Relaxed structures: Pm-3m RbCaF3(110) on Imma Zn2SnO4(100) [spinel (110)]

2 cells of RbCaF3(110) on 1 of Zn2SnO4(100), with [1-10] along [010]; the film is strained by −0.6% and −2.4% in the plane and +1.0% along its normal. The learned potential PET-MAD placed the film on the substrate, for up to three pairs of terminations. DFT then relaxed up to 6 Å on each side of the interface, with the rest of the substrate held and the rest of the film rigid, and the same atoms of each slab alone.

The interface (12 Ca, 36 F, 64 O, 12 Rb, 16 Sn and 32 Zn atoms), relaxed in r2SCAN+rVV10:
172
Lattice="6.236 0 0 0 8.6596 0 0 0 56" pbc="T T F"
O 4.678 8.449 6.781
O 1.559 8.485 6.824
Zn 4.679 6.546 6.986
Sn 0.044 0.073 8.06
Sn 3.076 0.074 8.057
O 3.232 6.504 8.204
O 6.124 6.5 8.204
O 0.079 2.069 8.291
O 3.04 2.07 8.291
Zn 1.561 5.753 8.573
Zn 4.679 2.835 8.651
O 4.678 8.624 9.535
Zn 1.561 2.143 9.645
O 1.56 8.603 9.579
Zn 4.676 6.604 9.808
O 1.56 4.321 9.863
O 4.676 4.372 9.863
Zn 4.676 1.171 11.175
O 0.1 2.283 11.237
O 3.015 2.283 11.238
O 3.209 6.367 11.239
O 6.143 6.367 11.238
Zn 1.559 7.493 11.209
Sn 3.12 4.318 11.256
Sn 6.234 4.318 11.255
O 1.559 4.324 12.637
O 4.677 4.335 12.637
Zn 1.559 2.165 12.735
Zn 4.677 6.495 12.735
O 1.559 0.006 12.831
O 4.677 8.654 12.831
Sn 0 0 14.231
Sn 3.118 0 14.231
O 0.106 2.038 14.231
O 3.013 2.038 14.231
Zn 4.677 3.108 14.231
Zn 1.559 5.552 14.231
O 3.224 6.622 14.231
O 6.13 6.622 14.231
O 1.559 0.006 15.63
O 4.677 8.654 15.63
Zn 1.559 2.165 15.727
Zn 4.677 6.495 15.727
O 1.559 4.324 15.824
O 4.677 4.335 15.824
Zn 4.677 1.222 17.223
O 0.106 2.292 17.223
O 3.013 2.292 17.223
Sn 0 4.33 17.223
Sn 3.118 4.33 17.223
O 3.224 6.368 17.223
O 6.13 6.368 17.223
Zn 1.559 7.438 17.223
O 1.559 4.324 18.622
O 4.677 4.335 18.622
Zn 1.559 2.165 18.719
Zn 4.677 6.495 18.719
O 1.559 0.006 18.816
O 4.677 8.654 18.816
Sn 0 0 20.215
Sn 3.118 0 20.215
O 0.106 2.038 20.215
O 3.013 2.038 20.215
Zn 4.677 3.108 20.215
Zn 1.559 5.552 20.215
O 3.224 6.622 20.215
O 6.13 6.622 20.215
O 1.559 0.006 21.614
O 4.677 8.654 21.614
Zn 1.559 2.165 21.711
Zn 4.677 6.495 21.711
O 1.559 4.324 21.808
O 4.677 4.335 21.808
Zn 4.677 1.222 23.207
O 0.106 2.292 23.207
O 3.013 2.292 23.207
Sn 0 4.33 23.207
Sn 3.118 4.33 23.207
O 3.224 6.368 23.207
O 6.13 6.368 23.207
Zn 1.559 7.438 23.207
O 1.559 4.324 24.606
O 4.677 4.335 24.606
Zn 1.559 2.165 24.703
Zn 4.677 6.495 24.703
O 1.559 0.006 24.8
O 4.677 8.654 24.8
O 0.085 2.032 26.154
O 3.03 2.036 26.185
Zn 4.677 3.14 26.213
Zn 1.563 5.547 26.22
O 3.225 6.629 26.223
O 6.13 6.625 26.211
Sn 3.118 8.655 26.182
Sn 6.232 8.651 26.191
O 1.561 0.056 27.577
Zn 1.556 2.273 27.569
O 4.667 8.643 27.59
O 1.583 4.306 27.809
O 4.644 4.325 27.815
Zn 4.647 6.54 27.844
Zn 1.565 7.292 28.934
Zn 4.643 1.228 29.107
O 0.04 2.281 29.051
O 2.999 2.246 29.232
Sn 6.215 4.372 29.184
O 3.173 6.329 29.233
O 6.167 6.373 29.177
Sn 3.152 4.318 29.295
Zn 1.42 1.899 30.316
O 1.539 4.143 30.584
O 4.736 4.208 30.638
F 1.645 8.586 30.654
F 4.754 0.333 30.883
Rb 3.345 6.574 32.05
F 0.651 2.004 32.203
Ca 0.134 8.461 32.334
Ca 0.138 4.248 32.389
Rb 3.471 2.127 32.591
F 6.082 6.367 32.779
F 1.834 4.304 33.835
F 1.829 8.456 33.804
F 4.96 0.202 33.983
F 4.998 3.861 34.058
Ca 3.326 4.225 35.489
F 3.478 6.387 35.503
Ca 3.324 8.548 35.475
Rb 0.249 2.033 35.617
F 3.132 2.054 35.576
Rb 0.213 6.373 35.572
F 1.764 4.218 37.072
F 4.881 4.218 37.072
F 1.764 8.547 37.072
F 4.881 8.547 37.072
F 0.205 2.053 38.657
Rb 3.322 2.053 38.657
Ca 0.205 4.218 38.657
F 0.205 6.382 38.657
Rb 3.322 6.382 38.657
Ca 0.205 8.547 38.657
F 1.764 4.218 40.242
F 4.881 4.218 40.242
F 1.764 8.547 40.242
F 4.881 8.547 40.242
Rb 0.205 2.053 41.827
F 3.322 2.053 41.827
Ca 3.322 4.218 41.827
Rb 0.205 6.382 41.827
F 3.322 6.382 41.827
Ca 3.322 8.547 41.827
F 1.764 4.218 43.413
F 4.881 4.218 43.413
F 1.764 8.547 43.413
F 4.881 8.547 43.413
Rb 3.29 2.055 44.929
Rb 3.29 6.385 44.929
F 0.23 2.052 44.99
Ca 0.196 4.217 45.016
F 0.23 6.382 44.99
Ca 0.196 8.546 45.016
F 4.646 4.218 46.367
F 4.646 8.548 46.367
F 1.671 4.215 46.717
F 1.671 8.544 46.717
Rb 0.178 2.052 48.055
Rb 0.178 6.382 48.055
Ca 3.418 4.214 48.177
Ca 3.418 8.543 48.177
F 2.977 2.049 48.384
F 2.977 6.379 48.384
F 5.297 4.217 49.202
F 5.297 8.547 49.202

The strained slab of Pm-3m RbCaF3(110) alone (12 Ca, 36 F and 12 Rb atoms), relaxed in r2SCAN+rVV10:
60
Lattice="6.236 0 0 0 8.6596 0 0 0 32" pbc="T T F"
F 2.177 4.222 7.069
F 2.177 8.552 7.069
F 6.114 2.057 7.91
F 6.114 6.387 7.91
Ca 0.293 4.222 8.071
Ca 0.293 8.552 8.071
Rb 3.287 2.058 8.183
Rb 3.286 6.388 8.183
F 4.782 4.222 9.533
F 4.781 8.552 9.533
F 1.512 4.222 9.89
F 1.512 8.55 9.891
Ca 3.302 4.222 11.227
Ca 3.302 8.551 11.227
Rb 0.157 2.057 11.318
F 3.339 2.057 11.254
Rb 0.154 6.386 11.316
F 3.343 6.386 11.255
F 1.753 4.221 12.828
F 4.871 4.221 12.828
F 1.753 8.551 12.828
F 4.871 8.551 12.828
F 0.194 2.056 14.413
Rb 3.312 2.056 14.413
Ca 0.194 4.221 14.413
F 0.194 6.386 14.413
Rb 3.312 6.386 14.413
Ca 0.194 8.551 14.413
F 1.753 4.221 15.998
F 4.871 4.221 15.998
F 1.753 8.551 15.998
F 4.871 8.551 15.998
Rb 0.194 2.056 17.583
F 3.312 2.056 17.583
Ca 3.312 4.221 17.583
Rb 0.194 6.386 17.583
F 3.312 6.386 17.583
Ca 3.312 8.551 17.583
F 1.753 4.221 19.169
F 4.871 4.221 19.169
F 1.753 8.551 19.169
F 4.871 8.551 19.169
F 0.22 2.056 20.745
Rb 3.279 2.059 20.685
F 0.22 6.386 20.745
Rb 3.279 6.388 20.685
Ca 0.185 4.22 20.771
Ca 0.185 8.55 20.771
F 4.636 4.222 22.123
F 4.636 8.552 22.123
F 1.661 4.218 22.472
F 1.661 8.548 22.472
Rb 0.168 2.056 23.811
Rb 0.168 6.386 23.811
Ca 3.407 4.218 23.933
Ca 3.407 8.547 23.933
F 2.967 2.053 24.14
F 2.967 6.383 24.14
F 5.287 4.221 24.958
F 5.287 8.551 24.958

The interface (12 Ca, 36 F, 64 O, 12 Rb, 16 Sn and 32 Zn atoms), relaxed in r2SCAN+rVV10:
172
Lattice="6.236 0 0 0 8.6596 0 0 0 56" pbc="T T F"
O 6.038 6.796 6.514
O 0.669 1.798 6.708
Sn 0.138 8.655 7.147
Zn 0.736 5.498 7.303
O 4.754 8.602 8.306
Zn 1.648 1.905 8.39
O 1.516 4.312 8.431
O 1.656 8.512 8.41
O 4.718 4.628 8.499
Zn 4.628 6.718 8.599
O 3.034 2.311 9.742
Zn 4.685 1.179 9.808
Sn 3.134 4.346 9.794
O 0.119 2.265 9.862
Sn 6.201 4.283 9.913
O 6.176 6.345 9.944
O 3.19 6.373 9.944
Zn 1.556 7.447 9.972
O 1.583 4.298 11.244
O 4.642 4.304 11.286
Zn 1.571 2.182 11.375
Zn 4.68 6.451 11.422
O 1.563 0.047 11.509
O 4.673 8.648 11.478
Sn 0 0 12.876
Sn 3.118 0 12.876
O 0.106 2.038 12.876
O 3.013 2.038 12.876
Zn 4.677 3.108 12.876
Zn 1.559 5.552 12.876
O 3.224 6.622 12.876
O 6.13 6.622 12.876
O 1.559 0.006 14.275
O 4.677 8.654 14.275
Zn 1.559 2.165 14.372
Zn 4.677 6.495 14.372
O 1.559 4.324 14.469
O 4.677 4.335 14.469
Zn 4.677 1.222 15.868
O 0.106 2.292 15.868
O 3.013 2.292 15.868
Sn 0 4.33 15.868
Sn 3.118 4.33 15.868
O 3.224 6.368 15.868
O 6.13 6.368 15.868
Zn 1.559 7.438 15.868
O 1.559 4.324 17.267
O 4.677 4.335 17.267
Zn 1.559 2.165 17.364
Zn 4.677 6.495 17.364
O 1.559 0.006 17.461
O 4.677 8.654 17.461
Sn 0 0 18.86
Sn 3.118 0 18.86
O 0.106 2.038 18.86
O 3.013 2.038 18.86
Zn 4.677 3.108 18.86
Zn 1.559 5.552 18.86
O 3.224 6.622 18.86
O 6.13 6.622 18.86
O 1.559 0.006 20.26
O 4.677 8.654 20.26
Zn 1.559 2.165 20.357
Zn 4.677 6.495 20.357
O 1.559 4.324 20.454
O 4.677 4.335 20.454
Zn 4.677 1.222 21.853
O 0.106 2.292 21.853
O 3.013 2.292 21.853
Sn 0 4.33 21.853
Sn 3.118 4.33 21.853
O 3.224 6.368 21.853
O 6.13 6.368 21.853
Zn 1.559 7.438 21.853
Zn 1.559 2.165 23.349
O 1.559 4.324 23.252
O 4.677 4.335 23.252
Zn 4.677 6.495 23.349
O 1.559 0.006 23.446
O 4.677 8.654 23.446
Sn 0 0 24.845
Sn 3.118 0 24.845
O 0.106 2.038 24.845
O 3.013 2.038 24.845
Zn 4.677 3.108 24.845
Zn 1.559 5.552 24.845
O 3.224 6.622 24.845
O 6.13 6.622 24.845
O 1.558 0.034 26.216
O 4.678 8.59 26.207
Zn 1.576 2.257 26.308
Zn 4.643 6.458 26.388
O 1.561 4.37 26.48
O 4.688 4.364 26.498
Zn 4.675 1.215 27.618
Zn 1.568 7.415 27.733
O 0.066 2.282 27.84
O 3.056 2.313 27.777
Sn 0.015 4.343 27.91
O 3.23 6.408 27.908
Sn 3.129 4.389 27.966
O 6.129 6.385 27.964
O 1.422 0.043 29.233
Zn 1.571 2.063 29.196
O 1.555 4.123 29.246
O 4.721 4.16 29.312
O 4.741 0.27 29.382
Zn 5.282 6.95 29.619
Zn 4.773 2.313 29.967
Sn 2.996 8.534 30.332
O 3.056 1.845 30.783
O 3.757 6.88 31.018
F 0.291 6.521 31.125
F 6.227 2.26 31.31
F 1.931 8.588 32.309
Rb 5.04 4.577 32.445
Ca 2.019 6.345 32.502
Ca 1.878 2.184 32.642
Rb 5.312 8.584 32.855
F 2.21 4.27 33.023
F 3.533 1.836 34.112
F 3.523 6.649 34.15
F 0.467 6.478 34.168
F 0.496 1.951 34.325
F 5.003 4.263 35.629
Ca 5.042 2.089 35.739
Ca 5.07 6.433 35.733
Rb 1.936 4.277 35.819
Rb 1.971 8.576 35.816
F 5.128 8.586 35.905
F 0.38 2.096 37.329
F 3.498 2.096 37.329
F 0.38 6.426 37.329
F 3.498 6.426 37.329
Ca 1.939 2.096 38.914
F 1.939 4.261 38.914
Rb 5.057 4.261 38.914
Ca 1.939 6.426 38.914
F 1.939 8.591 38.914
Rb 5.057 8.591 38.914
F 0.38 2.096 40.499
F 3.498 2.096 40.499
F 0.38 6.426 40.499
F 3.498 6.426 40.499
Ca 5.057 2.096 42.084
Rb 1.939 4.261 42.084
F 5.057 4.261 42.084
Ca 5.057 6.426 42.084
Rb 1.939 8.591 42.084
F 5.057 8.591 42.084
F 0.38 2.096 43.669
F 3.498 2.096 43.669
F 0.38 6.426 43.669
F 3.498 6.426 43.669
F 1.913 4.261 45.246
Rb 5.089 4.263 45.186
F 1.913 8.591 45.246
Rb 5.089 8.593 45.186
Ca 1.947 2.095 45.272
Ca 1.947 6.425 45.272
F 3.733 2.097 46.624
F 3.733 6.426 46.624
F 0.472 2.093 46.973
F 0.472 6.423 46.973
Rb 1.965 4.261 48.312
Rb 1.965 8.591 48.312
Ca 4.961 2.092 48.434
Ca 4.961 6.422 48.434
F 5.402 4.258 48.641
F 5.402 8.588 48.641
F 3.082 2.096 49.459
F 3.082 6.426 49.459
